Relaxed crystal structures

CsMn2Bi2 (C2/m), relaxed in r2SCAN:
{"group": "C2/m", "cell": {"a": 16.375, "b": 4.614, "c": 4.652, "beta": 104.61}, "sites": [["Cs", "2a", 0, 0, 0], ["Mn", "4i", 0.2477, 0, 0.7799], ["Bi", "4i", 0.3517, 0, 0.3766]]}

CsMn2Sb2 (Pmmn), relaxed in r2SCAN:
{"group": "Pmmn", "origin": 2, "cell": {"a": 4.529, "b": 15.616, "c": 4.557}, "sites": [["Cs", "2a", 0.25, 0.25, 0.2296], ["Mn", "4e", 0.25, 0.0015, 0.7738], ["Sb", "4e", 0.25, 0.5972, 0.2779]]}

CsMn2Sb2 (I4/mmm), relaxed in PBEsol:
{"group": "I4/mmm", "cell": {"a": 4.01, "c": 16.888}, "sites": [["Cs", "2a", 0, 0, 0], ["Mn", "4d", 0, 0.5, 0.25], ["Sb", "4e", 0, 0, 0.3511]]}

CsMn2Te2 (Fmmm), relaxed in r2SCAN:
{"group": "Fmmm", "cell": {"a": 5.928, "b": 6.431, "c": 16.413}, "sites": [["Cs", "4a", 0, 0, 0], ["Mn", "8f", 0.25, 0.25, 0.25], ["Te", "8i", 0, 0, 0.3528]]}

Mn2HgSb2 (I4/mmm), relaxed in r2SCAN:
{"group": "I4/mmm", "cell": {"a": 4.647, "c": 16.423}, "sites": [["Hg", "2a", 0, 0, 0], ["Mn", "4d", 0, 0.5, 0.25], ["Sb", "4e", 0, 0, 0.1633]]}

FrMn2As2 (I4/mmm), relaxed in r2SCAN:
{"group": "I4/mmm", "cell": {"a": 4.358, "c": 14.481}, "sites": [["Fr", "2a", 0, 0, 0], ["Mn", "4d", 0, 0.5, 0.25], ["As", "4e", 0, 0, 0.3354]]}
